Relaxed structures: P63/mmc Pt2B(0001) on P-3m1 SnSe2(0001)

7 cells of Pt2B(0001) on 4 of SnSe2(0001), with [1-540] along [11-20]; the film is strained by −0.8% and −0.8% in the plane and +1.1% along its normal. The learned potential PET-MAD placed the film on the substrate, for up to three pairs of terminations. DFT then relaxed up to 6 Å on each side of the interface, with the rest of the substrate held and the rest of the film rigid, and the same atoms of each slab alone.

The interface (21 B, 42 Pt, 32 Se and 16 Sn atoms), relaxed in r2SCAN+rVV10:
111
Lattice="7.669 0 0 -3.8345 6.6416 0 0 0 50.4" pbc="T T F"
Se 1.925 1.112 6.572
Se 5.759 1.112 6.572
Se 0.008 4.433 6.572
Se 3.842 4.433 6.572
Sn 0.008 0.003 8.14
Sn 3.842 0.003 8.14
Sn -1.909 3.324 8.14
Sn 1.925 3.324 8.14
Se 0.005 2.217 9.713
Se 3.839 2.217 9.713
Se -1.912 5.537 9.713
Se 1.922 5.537 9.713
Se 1.917 1.107 12.746
Se 5.752 1.107 12.746
Se 0 4.428 12.746
Se 3.835 4.428 12.746
Sn 0 0 14.322
Sn 3.834 0 14.322
Sn -1.917 3.321 14.322
Sn 1.917 3.321 14.322
Se 0 2.214 15.897
Se 3.835 2.214 15.897
Se -1.917 5.535 15.897
Se 1.917 5.535 15.897
Se 1.917 1.107 18.966
Se 5.752 1.107 18.966
Se 0 4.428 18.966
Se 3.835 4.428 18.966
Sn 0 0 20.542
Sn 3.834 0 20.542
Sn -1.917 3.321 20.542
Sn 1.917 3.321 20.542
Se 0 2.214 22.117
Se 3.835 2.214 22.117
Se -1.917 5.535 22.117
Se 1.917 5.535 22.117
Se 1.949 1.163 25.023
Se 5.799 1.183 25.103
Se 0.017 4.519 25.097
Se 3.88 4.465 25.1
Sn 0.051 0.067 26.613
Sn 3.845 0.099 26.635
Sn 1.944 3.361 26.594
Sn -1.861 3.388 26.675
Se 1.947 5.598 28.255
Se 3.874 2.285 28.445
Se 0.072 2.297 28.453
Se -1.91 5.616 28.452
Pt 4.16 3.792 30.639
Pt -0.762 4.8 30.65
Pt 1.992 5.708 30.643
Pt 3.648 1.023 30.657
Pt 6.41 1.909 30.652
Pt 1.394 2.852 30.652
Pt -2.903 6.632 30.653
B 5.288 0.664 32.034
B 3.06 2.582 32.049
B -1.847 3.499 32.025
B 0.88 4.443 32.033
B 3.65 5.38 32.03
B 0.352 1.566 32.054
B -1.264 6.363 32.053
Pt 3.644 0.995 33.403
Pt 6.381 1.927 33.417
Pt 1.422 2.865 33.411
Pt 4.189 3.809 33.425
Pt -0.759 4.763 33.419
Pt 1.992 5.709 33.365
Pt -2.926 6.641 33.411
Pt 5.296 0.645 35.802
Pt 0.366 1.594 35.802
Pt 3.105 2.542 35.802
Pt -1.825 3.491 35.802
Pt 0.914 4.44 35.802
Pt 3.653 5.389 35.802
Pt -1.277 6.338 35.802
B 0.914 0.011 37.205
B 3.653 0.96 37.205
B 6.392 1.909 37.205
B 1.462 2.858 37.205
B 4.2 3.807 37.205
B -0.73 4.755 37.205
B 2.009 5.704 37.205
Pt 5.296 0.644 38.608
Pt 0.366 1.593 38.608
Pt 3.105 2.541 38.608
Pt -1.825 3.49 38.608
Pt 0.914 4.439 38.608
Pt 3.653 5.388 38.608
Pt -1.277 6.337 38.608
Pt 0.916 0.013 41
Pt 3.655 0.962 41
Pt 6.394 1.911 41
Pt 1.464 2.86 41
Pt 4.203 3.808 41
Pt -0.727 4.757 41
Pt 2.011 5.706 41
B 5.299 0.641 42.467
B 0.369 1.59 42.467
B 3.108 2.539 42.467
B -1.822 3.487 42.467
B 0.917 4.436 42.467
B 3.655 5.385 42.467
B -1.275 6.334 42.467
Pt 0.913 0.004 43.83
Pt 3.651 0.952 43.83
Pt 6.39 1.901 43.83
Pt 1.46 2.85 43.83
Pt 4.199 3.799 43.83
Pt -0.731 4.748 43.83
Pt 2.008 5.696 43.83

The strained slab of P63/mmc Pt2B(0001) alone (21 B and 42 Pt atoms), relaxed in r2SCAN+rVV10:
63
Lattice="7.669 0 0 -3.8345 6.6416 0 0 0 26.88" pbc="T T F"
Pt 0.919 0.063 6.805
Pt 3.658 1.011 6.805
Pt 6.397 1.961 6.805
Pt 1.468 2.909 6.805
Pt 4.206 3.858 6.805
Pt -0.724 4.806 6.806
Pt 2.015 5.756 6.805
B 5.304 0.694 8.182
B 0.374 1.643 8.182
B 3.112 2.592 8.182
B -1.817 3.54 8.182
B 0.922 4.489 8.182
B 3.66 5.438 8.182
B -1.27 6.387 8.182
Pt 0.913 0.064 9.648
Pt 3.652 1.013 9.648
Pt 6.391 1.961 9.649
Pt 1.46 2.91 9.649
Pt 4.199 3.859 9.648
Pt -0.731 4.808 9.649
Pt 2.008 5.757 9.649
Pt 5.298 0.693 12.038
Pt 0.368 1.642 12.038
Pt 3.107 2.59 12.038
Pt -1.823 3.539 12.038
Pt 0.916 4.488 12.038
Pt 3.655 5.437 12.038
Pt -1.275 6.386 12.038
B 0.916 0.059 13.441
B 3.655 1.008 13.441
B 6.394 1.957 13.441
B 1.464 2.906 13.441
B 4.203 3.854 13.441
B -0.727 4.803 13.441
B 2.011 5.752 13.441
Pt 5.298 0.692 14.843
Pt 0.368 1.64 14.843
Pt 3.107 2.589 14.843
Pt -1.823 3.538 14.843
Pt 0.916 4.487 14.843
Pt 3.655 5.436 14.843
Pt -1.275 6.384 14.843
Pt 0.918 0.061 17.236
Pt 3.657 1.01 17.236
Pt 6.396 1.959 17.236
Pt 1.466 2.908 17.236
Pt 4.205 3.856 17.236
Pt -0.725 4.805 17.236
Pt 2.014 5.754 17.236
B 5.301 0.689 18.702
B 0.371 1.638 18.702
B 3.11 2.586 18.702
B -1.82 3.535 18.702
B 0.919 4.484 18.702
B 3.658 5.433 18.702
B -1.272 6.382 18.702
Pt 0.915 0.051 20.066
Pt 3.654 1 20.066
Pt 6.393 1.949 20.066
Pt 1.463 2.898 20.066
Pt 4.202 3.847 20.066
Pt -0.728 4.795 20.066
Pt 2.01 5.744 20.066
